Relaxed structures from a DFT study of these cases:
- the reaction Hf(NMe2)4 → C8H23HfN4* + H* (by C-H scission; Hf(NMe2)4 = tetrakis(dimethylamido)hafnium) on bare C54-TiSi2(001)
- the reaction Hf(NMe2)4 → Hf(NMe2)3* + NMe2* (Hf(NMe2)4 = tetrakis(dimethylamido)hafnium) on bare C54-TiSi2(001)
- tetrakis(dimethylamido)hafnium adsorbed on bare C54-TiSi2(001)

They can include metastable forms and reference structures, such as a clean host or a free molecule. Learned potentials proposed many of the starting structures, and made any amorphous part.

A slab (C8H24HfN4Si64Ti32), relaxed in r2SCAN+rVV10 with the first 48 atoms held:
133
Lattice="12.5473 0 0 -1.763 12.492 0 0 0 27.5" pbc="T T F"
Si 4.962 0.254 6
Ti 2.242 0.781 6
Si 12.07 1.307 6
Si 9.447 1.816 6
Ti 6.727 2.342 6
Si 4.008 2.869 6
Si 1.384 3.377 6
Ti 11.212 3.904 6
Si 8.493 4.43 6
Si 5.869 4.939 6
Ti 3.15 5.465 6
Si 0.43 5.992 6
Si 10.354 6.5 6
Ti 7.634 7.027 6
Si 4.915 7.553 6
Si 2.292 8.062 6
Ti -0.428 8.588 6
Si 9.4 9.115 6
Si 6.776 9.623 6
Ti 4.057 10.15 6
Si 1.338 10.676 6
Si -1.286 11.184 6
Ti 8.542 11.711 6
Si 5.822 12.238 6
Ti 0 0 8.127
Si 9.828 0.527 8.127
Si 7.204 1.035 8.127
Ti 4.485 1.562 8.127
Si 1.765 2.088 8.127
Si 11.689 2.596 8.127
Ti 8.97 3.123 8.127
Si 6.25 3.65 8.127
Si 3.627 4.158 8.127
Ti 0.907 4.684 8.127
Si 10.735 5.211 8.127
Si 8.112 5.719 8.127
Ti 5.392 6.246 8.127
Si 2.673 6.773 8.127
Si 0.049 7.281 8.127
Ti 9.877 7.808 8.127
Si 7.158 8.334 8.127
Si 4.534 8.842 8.127
Ti 1.814 9.369 8.127
Si -0.905 9.896 8.127
Si 9.019 10.404 8.127
Ti 6.299 10.93 8.127
Si 3.58 11.457 8.127
Si 0.956 11.965 8.127
Si 3.573 0.497 10.236
Ti 7.171 4.682 10.242
Si 1.807 5.759 10.249
Si 8.977 6.734 10.249
Ti 3.614 7.809 10.243
Si 7.211 11.995 10.235
Ti 10.76 1.556 10.265
Si 8.03 2.144 10.284
Si 5.387 2.634 10.254
Ti 2.701 3.127 10.34
Si -0.003 3.602 10.287
Si 9.919 4.113 10.266
Si 4.445 5.261 10.28
Ti -0.882 6.246 10.308
Si 6.341 7.231 10.28
Si 0.863 8.38 10.266
Si 10.787 8.889 10.288
Ti 8.084 9.364 10.338
Si 5.397 9.858 10.254
Si 2.753 10.348 10.283
Ti 0.024 10.936 10.266
Ti 6.274 0.001 10.352
Si 0.933 1.013 10.361
Si 9.852 11.478 10.36
Si 3.263 1.608 12.324
Si 7.521 10.881 12.322
Ti 8.38 0.788 12.371
Si 5.772 1.56 12.405
Si 10.177 2.834 12.368
Ti 4.881 3.975 12.369
Si 2.214 4.68 12.36
Si -0.343 4.815 12.363
Ti 9.503 5.417 12.386
Ti 1.282 7.076 12.386
Si 11.125 7.675 12.365
Si 8.568 7.813 12.359
Ti 5.902 8.518 12.368
Si 0.606 9.661 12.37
Si 5.016 10.934 12.404
Ti 2.408 11.703 12.37
Si 11.133 0.359 12.484
Si 7.611 3.489 12.463
Si 6.798 5.86 12.468
Si 3.987 6.628 12.468
Si 3.174 9.004 12.462
Si -0.348 12.132 12.492
Ti 0.46 2.318 12.603
Ti 10.32 10.173 12.603
N 0.564 2.269 14.713
N 10.208 10.228 14.714
H 9.267 0.006 14.774
H 1.48 12.488 14.827
Hf 12.531 0.004 14.944
H 2.677 2.052 14.858
H 8.094 10.438 14.859
H 11.109 2.897 15.08
H -0.334 9.608 15.079
H 2.081 3.688 15.163
H -0.225 4.189 15.178
H 11.006 8.311 15.177
H 8.696 8.803 15.162
C 1.864 2.62 15.308
C 8.909 9.872 15.308
C -0.423 3.13 15.397
C 11.199 9.37 15.396
C 9.452 0.411 15.776
H 9.042 1.433 15.815
C 1.281 12.094 15.83
H 1.69 11.072 15.884
N 10.866 0.4 16.083
N -0.137 12.106 16.116
H 1.866 2.414 16.387
H 8.907 10.076 16.388
H 3.612 0.22 16.543
H -0.354 3.002 16.483
H 11.131 9.497 16.483
H 7.111 12.291 16.486
C 11.059 0.864 17.446
C -0.349 11.645 17.478
H 10.546 1.822 17.613
H 12.116 1.024 17.675
H 0.167 10.69 17.657
H -1.408 11.48 17.691
H 10.66 0.148 18.182
H 0.035 12.365 18.218

A slab (C8H24HfN4Si64Ti32), relaxed in r2SCAN+rVV10 with the first 48 atoms held:
133
Lattice="12.5473 0 0 -1.763 12.492 0 0 0 27.5" pbc="T T F"
Si 4.962 0.254 6
Ti 2.242 0.781 6
Si 12.07 1.307 6
Si 9.447 1.816 6
Ti 6.727 2.342 6
Si 4.008 2.869 6
Si 1.384 3.377 6
Ti 11.212 3.904 6
Si 8.493 4.43 6
Si 5.869 4.939 6
Ti 3.15 5.465 6
Si 0.43 5.992 6
Si 10.354 6.5 6
Ti 7.634 7.027 6
Si 4.915 7.553 6
Si 2.292 8.062 6
Ti -0.428 8.588 6
Si 9.4 9.115 6
Si 6.776 9.623 6
Ti 4.057 10.15 6
Si 1.338 10.676 6
Si -1.286 11.184 6
Ti 8.542 11.711 6
Si 5.822 12.238 6
Ti 0 0 8.127
Si 9.828 0.527 8.127
Si 7.204 1.035 8.127
Ti 4.485 1.562 8.127
Si 1.765 2.088 8.127
Si 11.689 2.596 8.127
Ti 8.97 3.123 8.127
Si 6.25 3.65 8.127
Si 3.627 4.158 8.127
Ti 0.907 4.684 8.127
Si 10.735 5.211 8.127
Si 8.112 5.719 8.127
Ti 5.392 6.246 8.127
Si 2.673 6.773 8.127
Si 0.049 7.281 8.127
Ti 9.877 7.808 8.127
Si 7.158 8.334 8.127
Si 4.534 8.842 8.127
Ti 1.814 9.369 8.127
Si -0.905 9.896 8.127
Si 9.019 10.404 8.127
Ti 6.299 10.93 8.127
Si 3.58 11.457 8.127
Si 0.956 11.965 8.127
Ti 6.283 0.003 10.242
Si 9.881 4.188 10.236
Si 4.481 5.181 10.236
Ti 8.078 9.367 10.242
Si 2.714 10.442 10.248
Si 9.885 11.419 10.248
Si 3.534 0.572 10.265
Si 0.907 1.086 10.285
Ti 10.753 1.557 10.34
Si 8.068 2.051 10.254
Si 5.423 2.541 10.284
Ti 2.694 3.129 10.265
Ti -0.88 6.24 10.266
Si 8.939 6.829 10.283
Si 6.293 7.318 10.254
Ti 3.609 7.812 10.339
Si 0.906 8.283 10.285
Si 10.828 8.796 10.266
Si 5.352 9.946 10.281
Ti 0.026 10.931 10.312
Si 7.247 11.915 10.281
Si -0.026 3.672 10.36
Ti 7.181 4.685 10.351
Si 1.84 5.698 10.359
Si 10.188 3.072 12.325
Si 4.174 6.298 12.324
Si 11.232 0.002 12.361
Ti 8.57 0.709 12.37
Si 3.279 1.849 12.368
Si 7.684 3.128 12.403
Ti 5.076 3.896 12.37
Ti 9.284 5.473 12.369
Si 6.678 6.241 12.403
Si 11.081 7.517 12.37
Ti 5.792 8.66 12.37
Si 3.13 9.366 12.36
Si 0.574 9.493 12.361
Ti 10.412 10.101 12.382
Ti 2.187 11.759 12.382
Si -0.522 12.369 12.361
Si 5.843 1.196 12.464
Si 2.321 4.326 12.485
Si -0.51 5.046 12.49
Si 8.518 8.173 12.464
Si 7.712 10.541 12.471
Si 4.886 11.32 12.471
Ti 0.444 2.369 12.602
Ti 1.371 6.999 12.603
N 0.331 2.421 14.714
N 1.486 6.948 14.714
H 4.176 4.666 14.786
H 10.198 4.707 14.816
H 10.767 2.651 14.86
Hf 0.912 4.684 14.945
H 3.598 6.723 14.86
H 2.33 1.783 15.079
H -0.515 7.582 15.078
H 1.109 0.497 15.178
H 11.353 1.009 15.156
H 3.009 8.364 15.157
H 0.702 8.87 15.177
C 11.576 2.075 15.307
C 2.787 7.296 15.307
C 1.314 1.555 15.396
C 0.501 7.812 15.396
H 4.39 3.238 15.828
C 3.986 4.262 15.788
C 10.396 5.104 15.818
H 9.994 6.129 15.865
N 2.571 4.281 16.089
N 11.813 5.084 16.108
H 11.576 2.275 16.388
H 2.788 7.096 16.388
H 1.247 1.683 16.483
H 9.822 4.493 16.531
H 4.566 4.871 16.499
H 0.568 7.685 16.482
C 2.372 3.817 17.453
C -0.523 5.545 17.47
H 2.879 2.856 17.621
H 11.518 6.505 17.646
H 1.314 3.663 17.678
H 0.538 5.701 17.685
H 2.773 4.531 18.189
H 11.633 4.829 18.209

A slab (C8H24HfN4Si64Ti32), relaxed in r2SCAN+rVV10 with the first 48 atoms held:
133
Lattice="12.5473 0 0 -1.763 12.492 0 0 0 27.5" pbc="T T F"
Si 4.962 0.254 6
Ti 2.242 0.781 6
Si 12.07 1.307 6
Si 9.447 1.816 6
Ti 6.727 2.342 6
Si 4.008 2.869 6
Si 1.384 3.377 6
Ti 11.212 3.904 6
Si 8.493 4.43 6
Si 5.869 4.939 6
Ti 3.15 5.465 6
Si 0.43 5.992 6
Si 10.354 6.5 6
Ti 7.634 7.027 6
Si 4.915 7.553 6
Si 2.292 8.062 6
Ti -0.428 8.588 6
Si 9.4 9.115 6
Si 6.776 9.623 6
Ti 4.057 10.15 6
Si 1.338 10.676 6
Si -1.286 11.184 6
Ti 8.542 11.711 6
Si 5.822 12.238 6
Ti 0 0 8.127
Si 9.828 0.527 8.127
Si 7.204 1.035 8.127
Ti 4.485 1.562 8.127
Si 1.765 2.088 8.127
Si 11.689 2.596 8.127
Ti 8.97 3.123 8.127
Si 6.25 3.65 8.127
Si 3.627 4.158 8.127
Ti 0.907 4.684 8.127
Si 10.735 5.211 8.127
Si 8.112 5.719 8.127
Ti 5.392 6.246 8.127
Si 2.673 6.773 8.127
Si 0.049 7.281 8.127
Ti 9.877 7.808 8.127
Si 7.158 8.334 8.127
Si 4.534 8.842 8.127
Ti 1.814 9.369 8.127
Si -0.905 9.896 8.127
Si 9.019 10.404 8.127
Ti 6.299 10.93 8.127
Si 3.58 11.457 8.127
Si 0.956 11.965 8.127
Si 5.415 2.607 10.238
Si 9.892 4.189 10.245
Ti 11.663 6.247 10.237
Si 6.321 7.303 10.245
Ti 8.093 9.347 10.237
Si 9.891 11.387 10.237
Si 3.543 0.559 10.344
Ti 10.748 1.552 10.349
Si 8.062 2.089 10.256
Ti 2.695 3.131 10.256
Si -0.02 3.675 10.332
Ti 7.185 4.692 10.327
Si 4.465 5.212 10.261
Si 1.846 5.693 10.281
Si 8.932 6.81 10.282
Ti 3.597 7.818 10.316
Si 0.898 8.32 10.253
Si 10.827 8.79 10.285
Si 5.342 9.901 10.25
Si 2.715 10.464 10.292
Ti 0.017 10.938 10.316
Si 7.239 11.896 10.275
Ti 4.534 12.488 10.311
Si 0.918 1.053 10.355
Ti 8.588 0.748 12.325
Si 5.761 1.453 12.311
Si 10.253 3.089 12.349
Si 0.502 9.463 12.337
Si 9.442 12.449 12.325
Si 7.738 3.203 12.413
Ti 5.033 3.925 12.378
Si 2.254 4.445 12.384
Si -0.451 5.086 12.446
Ti 9.362 5.503 12.387
Si 6.664 6.169 12.364
Si 4.11 6.36 12.385
Ti 1.412 7.02 12.395
Si 11.228 7.458 12.44
Si 8.482 8.123 12.43
Ti 5.777 8.583 12.384
Si 3.09 9.284 12.369
Ti 10.345 10.059 12.397
Si 5.177 11.089 12.366
Si 3.148 1.976 12.465
Si 7.672 10.509 12.485
Si -0.53 12.274 12.478
Ti 0.455 2.416 12.614
Ti 2.196 11.758 12.605
N 0.376 2.33 14.726
H 4.892 2.815 14.666
N 2.239 11.848 14.711
H 11.405 0.839 14.797
H 5.581 0.775 14.887
Hf 2.219 0.891 14.911
H 10.489 11.334 14.874
H 0.977 10.167 15.056
H 10.846 2.48 15.151
H 1.546 4.05 15.169
H -0.207 4.321 15.199
H 2.713 9.831 15.192
H 4.295 11.591 15.19
C 11.68 1.775 15.284
C 3.489 12.327 15.328
C 0.59 3.605 15.439
C 1.929 10.575 15.392
C 4.478 3.085 15.648
H 4.194 4.15 15.633
C 10.875 11.196 15.889
N 3.352 2.24 15.974
H -1.359 10.145 15.998
N -0.574 12.099 16.153
H 11.792 1.576 16.358
H 5.298 2.976 16.375
H 3.352 12.486 16.407
H 0.566 3.443 16.524
H 1.883 10.721 16.477
H 10.033 11.356 16.581
C 2.925 2.532 17.333
H 2.753 3.609 17.472
C -0.131 11.919 17.525
H 1.988 2.027 17.582
H 0.813 12.434 17.719
H 0.031 10.856 17.751
H 3.68 2.222 18.073
H -0.874 12.293 18.248

A slab (C8H24HfN4Si64Ti32), relaxed in r2SCAN+rVV10 with the first 48 atoms held:
133
Lattice="12.5473 0 0 -1.763 12.492 0 0 0 27.5" pbc="T T F"
Si 4.962 0.254 6
Ti 2.242 0.781 6
Si 12.07 1.307 6
Si 9.447 1.816 6
Ti 6.727 2.342 6
Si 4.008 2.869 6
Si 1.384 3.377 6
Ti 11.212 3.904 6
Si 8.493 4.43 6
Si 5.869 4.939 6
Ti 3.15 5.465 6
Si 0.43 5.992 6
Si 10.354 6.5 6
Ti 7.634 7.027 6
Si 4.915 7.553 6
Si 2.292 8.062 6
Ti -0.428 8.588 6
Si 9.4 9.115 6
Si 6.776 9.623 6
Ti 4.057 10.15 6
Si 1.338 10.676 6
Si -1.286 11.184 6
Ti 8.542 11.711 6
Si 5.822 12.238 6
Ti 0 0 8.127
Si 9.828 0.527 8.127
Si 7.204 1.035 8.127
Ti 4.485 1.562 8.127
Si 1.765 2.088 8.127
Si 11.689 2.596 8.127
Ti 8.97 3.123 8.127
Si 6.25 3.65 8.127
Si 3.627 4.158 8.127
Ti 0.907 4.684 8.127
Si 10.735 5.211 8.127
Si 8.112 5.719 8.127
Ti 5.392 6.246 8.127
Si 2.673 6.773 8.127
Si 0.049 7.281 8.127
Ti 9.877 7.808 8.127
Si 7.158 8.334 8.127
Si 4.534 8.842 8.127
Ti 1.814 9.369 8.127
Si -0.905 9.896 8.127
Si 9.019 10.404 8.127
Ti 6.299 10.93 8.127
Si 3.58 11.457 8.127
Si 0.956 11.965 8.127
Ti 2.68 3.151 10.206
Ti -0.88 6.241 10.246
Ti 8.092 9.357 10.245
Si 9.883 11.425 10.248
Si 3.572 0.513 10.291
Si 0.898 1.096 10.288
Ti 10.737 1.554 10.334
Si 8.037 2.075 10.251
Si 5.415 2.596 10.326
Si 9.905 4.178 10.261
Ti 7.206 4.679 10.324
Si 4.493 5.153 10.291
Si 1.846 5.693 10.274
Si 8.928 6.808 10.28
Si 6.309 7.282 10.269
Ti 3.599 7.826 10.339
Si 0.909 8.318 10.25
Si 10.82 8.792 10.276
Si 5.342 9.921 10.272
Si 2.718 10.468 10.305
Ti 0.008 10.934 10.317
Si 7.235 11.909 10.282
Ti 4.524 12.488 10.256
Si -0.027 3.667 10.352
Si 3.123 1.91 12.24
Si -0.576 12.358 12.34
Ti 8.608 0.759 12.361
Si 5.867 1.282 12.39
Si 10.328 3.079 12.394
Si 7.751 3.207 12.375
Si 2.221 4.406 12.371
Ti 9.361 5.505 12.385
Si 6.638 6.121 12.4
Si 4.098 6.329 12.37
Ti 1.431 7.012 12.373
Si 11.222 7.464 12.441
Si 8.493 8.141 12.441
Ti 5.764 8.59 12.389
Si 3.059 9.342 12.42
Si 0.495 9.419 12.353
Ti 10.367 10.086 12.365
Si 5.112 11.19 12.386
Si 9.429 12.489 12.375
Si -0.424 5.1 12.475
Si 7.655 10.51 12.491
Ti 0.527 2.367 12.641
Ti 4.895 3.792 12.637
Ti 2.206 11.878 12.604
N 0.894 2.229 14.81
N 4.679 3.442 14.812
H 0.06 11.308 14.838
N 1.974 12.235 14.842
Hf 3.099 1.852 14.926
H 5.82 0.107 15.081
H 0.348 0.19 15.077
H 6.294 2.082 15.054
H 1.115 4.324 15.148
H 3.32 5.053 15.141
H 11.997 3.753 15.171
H 5.023 5.512 15.171
H 1.395 10.226 15.211
H 3.599 10.904 15.165
H 11.617 1.338 15.441
C 1.01 11.239 15.367
C 3.291 11.918 15.446
C 0.151 1.166 15.516
C 5.897 2.987 15.512
C 0.477 3.493 15.455
H 6.684 3.749 15.452
C 4.314 4.724 15.452
H 0.82 11.363 16.44
H 0.504 3.392 16.543
H 4.342 4.631 16.541
H 3.266 11.963 16.54
H 0.426 1.149 16.58
H 5.681 2.794 16.573
N 3.023 2.07 17.01
H 2.419 4.101 17.179
H 3.558 0.077 17.487
C 2.681 3.246 17.795
C 3.311 1.017 17.967
H 3.52 3.544 18.445
H 1.828 3.039 18.461
H 2.448 0.832 18.626
H 4.156 1.288 18.619

A slab (C8H24HfN4Si64Ti32), relaxed in r2SCAN+rVV10 with the first 48 atoms held:
133
Lattice="12.5473 0 0 -1.763 12.492 0 0 0 27.5" pbc="T T F"
Si 4.962 0.254 6
Ti 2.242 0.781 6
Si 12.07 1.307 6
Si 9.447 1.816 6
Ti 6.727 2.342 6
Si 4.008 2.869 6
Si 1.384 3.377 6
Ti 11.212 3.904 6
Si 8.493 4.43 6
Si 5.869 4.939 6
Ti 3.15 5.465 6
Si 0.43 5.992 6
Si 10.354 6.5 6
Ti 7.634 7.027 6
Si 4.915 7.553 6
Si 2.292 8.062 6
Ti -0.428 8.588 6
Si 9.4 9.115 6
Si 6.776 9.623 6
Ti 4.057 10.15 6
Si 1.338 10.676 6
Si -1.286 11.184 6
Ti 8.542 11.711 6
Si 5.822 12.238 6
Ti 0 0 8.127
Si 9.828 0.527 8.127
Si 7.204 1.035 8.127
Ti 4.485 1.562 8.127
Si 1.765 2.088 8.127
Si 11.689 2.596 8.127
Ti 8.97 3.123 8.127
Si 6.25 3.65 8.127
Si 3.627 4.158 8.127
Ti 0.907 4.684 8.127
Si 10.735 5.211 8.127
Si 8.112 5.719 8.127
Ti 5.392 6.246 8.127
Si 2.673 6.773 8.127
Si 0.049 7.281 8.127
Ti 9.877 7.808 8.127
Si 7.158 8.334 8.127
Si 4.534 8.842 8.127
Ti 1.814 9.369 8.127
Si -0.905 9.896 8.127
Si 9.019 10.404 8.127
Ti 6.299 10.93 8.127
Si 3.58 11.457 8.127
Si 0.956 11.965 8.127
Si 8.051 2.065 10.244
Si 9.898 4.18 10.25
Ti -0.877 6.244 10.24
Ti 8.085 9.366 10.241
Si 9.883 11.416 10.246
Ti 4.523 12.489 10.232
Si 3.547 0.553 10.297
Si 0.907 1.093 10.281
Ti 10.749 1.553 10.339
Si 5.416 2.582 10.338
Ti 2.693 3.13 10.26
Ti 7.196 4.687 10.341
Si 4.491 5.155 10.297
Si 1.856 5.669 10.305
Si 8.931 6.817 10.28
Si 6.297 7.31 10.254
Ti 3.599 7.818 10.315
Si 0.894 8.323 10.259
Si 10.819 8.796 10.277
Si 5.347 9.936 10.28
Si 2.732 10.442 10.273
Ti 0.018 10.924 10.298
Si 7.247 11.916 10.28
Si -0.02 3.66 10.363
Si -0.543 12.345 12.312
Ti 8.598 0.753 12.365
Si 5.868 1.202 12.41
Si 3.184 1.873 12.378
Si 10.295 3.095 12.371
Si 7.748 3.181 12.357
Ti 9.351 5.5 12.371
Si 6.642 6.207 12.371
Si 4.082 6.356 12.367
Ti 1.423 7.021 12.375
Si 11.207 7.476 12.417
Si 8.513 8.15 12.44
Ti 5.77 8.631 12.391
Si 3.079 9.297 12.387
Si 0.547 9.472 12.378
Ti 10.387 10.092 12.383
Si 5 11.267 12.415
Si 9.453 12.485 12.368
Si 2.274 4.318 12.522
Si -0.412 5.099 12.46
Si 7.64 10.55 12.456
Ti 2.223 11.764 12.461
Ti 4.964 3.853 12.644
Ti 0.492 2.333 12.653
H 1.059 12.105 14.373
N 0.54 2.259 14.775
N 4.957 3.815 14.785
H 2.828 12.063 14.822
Hf 2.797 2.924 14.972
H -0.193 4.242 15.026
H 4.374 5.847 15.036
H 0.89 0.178 15.055
H 5.917 1.938 15.075
H 2.146 5.902 15.095
H 11.131 2.975 15.22
H 6.994 3.342 15.19
C 1.795 12.271 15.185
H 11.772 0.687 15.346
H 6.096 5.546 15.278
C 5.985 2.969 15.418
C -0.364 3.236 15.409
C 5.089 5.131 15.435
C 0.279 0.982 15.459
N 3.423 1.11 15.715
H 1.571 11.497 15.931
C 1.972 5.666 16.152
N 2.266 4.276 16.428
H 0.919 5.903 16.372
H 0.488 1.069 16.535
H 5.877 2.986 16.51
H -0.213 3.251 16.494
H 4.919 5.04 16.517
H 2.597 6.347 16.75
H 4.98 0.787 17.121
C 3.947 1.158 17.073
H 3.965 2.183 17.453
H 3.341 0.555 17.765
C 1.999 3.972 17.817
H 2.026 2.897 18.007
H 1 4.326 18.116
H 2.724 4.454 18.493

A slab (C8H24HfN4Si64Ti32), relaxed in r2SCAN+rVV10 with the first 48 atoms held:
133
Lattice="12.5473 0 0 -1.763 12.492 0 0 0 27.5" pbc="T T F"
Si 4.962 0.254 6
Ti 2.242 0.781 6
Si 12.07 1.307 6
Si 9.447 1.816 6
Ti 6.727 2.342 6
Si 4.008 2.869 6
Si 1.384 3.377 6
Ti 11.212 3.904 6
Si 8.493 4.43 6
Si 5.869 4.939 6
Ti 3.15 5.465 6
Si 0.43 5.992 6
Si 10.354 6.5 6
Ti 7.634 7.027 6
Si 4.915 7.553 6
Si 2.292 8.062 6
Ti -0.428 8.588 6
Si 9.4 9.115 6
Si 6.776 9.623 6
Ti 4.057 10.15 6
Si 1.338 10.676 6
Si -1.286 11.184 6
Ti 8.542 11.711 6
Si 5.822 12.238 6
Ti 0 0 8.127
Si 9.828 0.527 8.127
Si 7.204 1.035 8.127
Ti 4.485 1.562 8.127
Si 1.765 2.088 8.127
Si 11.689 2.596 8.127
Ti 8.97 3.123 8.127
Si 6.25 3.65 8.127
Si 3.627 4.158 8.127
Ti 0.907 4.684 8.127
Si 10.735 5.211 8.127
Si 8.112 5.719 8.127
Ti 5.392 6.246 8.127
Si 2.673 6.773 8.127
Si 0.049 7.281 8.127
Ti 9.877 7.808 8.127
Si 7.158 8.334 8.127
Si 4.534 8.842 8.127
Ti 1.814 9.369 8.127
Si -0.905 9.896 8.127
Si 9.019 10.404 8.127
Ti 6.299 10.93 8.127
Si 3.58 11.457 8.127
Si 0.956 11.965 8.127
Si 0.91 1.065 10.236
Si 8.057 2.059 10.236
Ti 11.657 6.243 10.244
Si 6.291 7.319 10.248
Si 0.914 8.297 10.249
Ti 8.098 9.37 10.242
Ti 6.272 0.007 10.269
Ti 2.697 3.118 10.261
Si -0.031 3.705 10.287
Si 9.872 4.194 10.254
Ti 7.186 4.688 10.342
Si 4.484 5.162 10.286
Si 1.857 5.676 10.264
Si 8.929 6.822 10.281
Ti 3.603 7.809 10.31
Si 10.825 8.791 10.281
Si 5.347 9.942 10.266
Si 2.723 10.455 10.287
Ti 0.021 10.924 10.336
Si 9.884 11.418 10.253
Si 7.238 11.909 10.282
Si 3.553 0.546 10.356
Ti 10.758 1.56 10.35
Si 5.419 2.573 10.363
Si 7.757 3.171 12.328
Si -0.543 12.433 12.319
Si 11.261 0.004 12.4
Ti 8.66 0.771 12.368
Ti 0.322 2.345 12.376
Si 10.264 3.118 12.404
Si 2.119 4.399 12.363
Ti 9.369 5.535 12.369
Si 6.703 6.242 12.359
Si 4.146 6.376 12.361
Ti 1.438 6.979 12.384
Ti 5.768 8.636 12.383
Si 3.059 9.244 12.363
Si 0.503 9.376 12.361
Ti 10.386 10.079 12.37
Si 5.1 11.222 12.372
Si 5.904 1.203 12.503
Si 3.08 1.917 12.47
Si -0.451 5.05 12.468
Si 11.288 7.42 12.471
Si 8.468 8.193 12.47
Si 7.66 10.564 12.463
Ti 4.943 3.88 12.603
Ti 2.253 11.741 12.605
H 1.174 1.558 14.702
N 5.042 3.837 14.713
N 2.14 11.794 14.716
H 7.698 1.533 14.888
Hf 4.447 1.575 14.942
H 7.153 3.603 14.857
H 0.025 11.994 14.868
H 3.046 4.48 15.079
H 4.15 11.187 15.073
H 6.57 5.245 15.158
H 4.27 5.762 15.181
H 2.95 9.883 15.18
H 0.638 10.362 15.174
C 6.345 4.179 15.306
C 0.845 11.434 15.316
C 4.063 4.704 15.397
C 3.139 10.944 15.396
C 1.343 2 15.693
H 0.941 3.027 15.689
C 7.481 1.166 15.897
H 7.885 0.144 15.979
N 2.749 1.982 16.029
N 6.059 1.188 16.158
H 0.743 1.417 16.409
H 6.345 3.974 16.386
H 0.845 11.64 16.396
H 4.129 4.574 16.483
H 3.077 11.074 16.483
H 8.04 1.798 16.605
C 2.91 2.45 17.396
C 5.818 0.748 17.522
H 2.402 3.413 17.546
H 4.755 0.578 17.712
H 3.962 2.601 17.652
H 4.572 12.291 17.727
H 2.486 1.739 18.122
H 6.179 1.482 18.26

A slab (C8H24HfN4Si64Ti32), relaxed in r2SCAN+rVV10 with the first 48 atoms held:
133
Lattice="12.5473 0 0 -1.763 12.492 0 0 0 27.5" pbc="T T F"
Si 4.962 0.254 6
Ti 2.242 0.781 6
Si 12.07 1.307 6
Si 9.447 1.816 6
Ti 6.727 2.342 6
Si 4.008 2.869 6
Si 1.384 3.377 6
Ti 11.212 3.904 6
Si 8.493 4.43 6
Si 5.869 4.939 6
Ti 3.15 5.465 6
Si 0.43 5.992 6
Si 10.354 6.5 6
Ti 7.634 7.027 6
Si 4.915 7.553 6
Si 2.292 8.062 6
Ti -0.428 8.588 6
Si 9.4 9.115 6
Si 6.776 9.623 6
Ti 4.057 10.15 6
Si 1.338 10.676 6
Si -1.286 11.184 6
Ti 8.542 11.711 6
Si 5.822 12.238 6
Ti 0 0 8.127
Si 9.828 0.527 8.127
Si 7.204 1.035 8.127
Ti 4.485 1.562 8.127
Si 1.765 2.088 8.127
Si 11.689 2.596 8.127
Ti 8.97 3.123 8.127
Si 6.25 3.65 8.127
Si 3.627 4.158 8.127
Ti 0.907 4.684 8.127
Si 10.735 5.211 8.127
Si 8.112 5.719 8.127
Ti 5.392 6.246 8.127
Si 2.673 6.773 8.127
Si 0.049 7.281 8.127
Ti 9.877 7.808 8.127
Si 7.158 8.334 8.127
Si 4.534 8.842 8.127
Ti 1.814 9.369 8.127
Si -0.905 9.896 8.127
Si 9.019 10.404 8.127
Ti 6.299 10.93 8.127
Si 3.58 11.457 8.127
Si 0.956 11.965 8.127
Si 9.889 4.192 10.242
Ti 11.655 6.255 10.23
Ti 8.095 9.367 10.241
Si 9.891 11.412 10.232
Ti 4.538 12.472 10.241
Si 3.563 0.508 10.334
Si 0.901 1.077 10.277
Ti 10.752 1.565 10.341
Si 8.069 2.073 10.252
Si 5.402 2.589 10.327
Ti 2.71 3.117 10.297
Si -0.009 3.678 10.333
Ti 7.191 4.688 10.331
Si 4.476 5.187 10.303
Si 1.846 5.7 10.253
Si 8.928 6.819 10.279
Si 6.303 7.313 10.254
Ti 3.603 7.8 10.317
Si 0.892 8.321 10.257
Si 10.823 8.803 10.278
Si 5.353 9.918 10.265
Si 2.728 10.436 10.297
Ti 0.011 10.926 10.3
Si 7.247 11.91 10.287
Si 2.074 4.496 12.333
Si -0.508 12.383 12.336
Si 9.473 12.491 12.32
Ti 8.627 0.764 12.381
Si 5.932 1.199 12.37
Si 3.192 1.771 12.423
Si 10.264 3.108 12.354
Si 7.733 3.201 12.365
Si -0.503 5.095 12.441
Ti 9.376 5.521 12.372
Si 6.684 6.205 12.36
Si 4.104 6.365 12.407
Ti 1.384 7.005 12.382
Si 11.228 7.48 12.426
Si 8.524 8.169 12.448
Ti 5.785 8.623 12.396
Si 3.064 9.221 12.379
Si 0.494 9.449 12.373
Ti 10.391 10.106 12.381
Si 5.04 11.175 12.356
Si 7.66 10.553 12.46
Ti 0.368 2.356 12.64
Ti 4.946 3.854 12.57
Ti 2.191 11.711 12.623
H 8.139 0.023 14.432
Hf 4.904 1.46 14.638
N 0.072 2.385 14.6
N 4.78 3.658 14.769
N 2.071 12.041 14.832
H 12.066 0.36 14.863
H 0.584 4.408 14.942
H 2.049 0.675 15.03
H 8.668 1.676 14.983
H 2.715 3.237 14.996
H 6.801 4.185 15.088
C 8.077 0.78 15.242
H 3.745 10.79 15.165
H 3.125 4.928 15.257
C 12.044 1.312 15.392
C 0.086 3.574 15.434
C 3.485 3.9 15.413
H 5.645 5.492 15.405
H 0.084 11.444 15.356
N 6.696 1.074 15.509
C 5.813 4.411 15.493
H 2.182 10.036 15.535
C 0.774 12.293 15.472
C 2.754 10.972 15.579
H 10.996 1.533 15.654
H 11.608 3.896 15.68
H 8.577 0.298 16.092
H 0.041 1.19 16.341
H 0.599 3.375 16.388
H 3.548 3.736 16.501
H 5.81 4.16 16.564
H 2.866 11.245 16.64
H 0.899 12.466 16.554
C 6.413 1.316 16.912
H 5.342 1.581 17.054
H 6.981 2.156 17.334
H 6.58 0.428 17.538
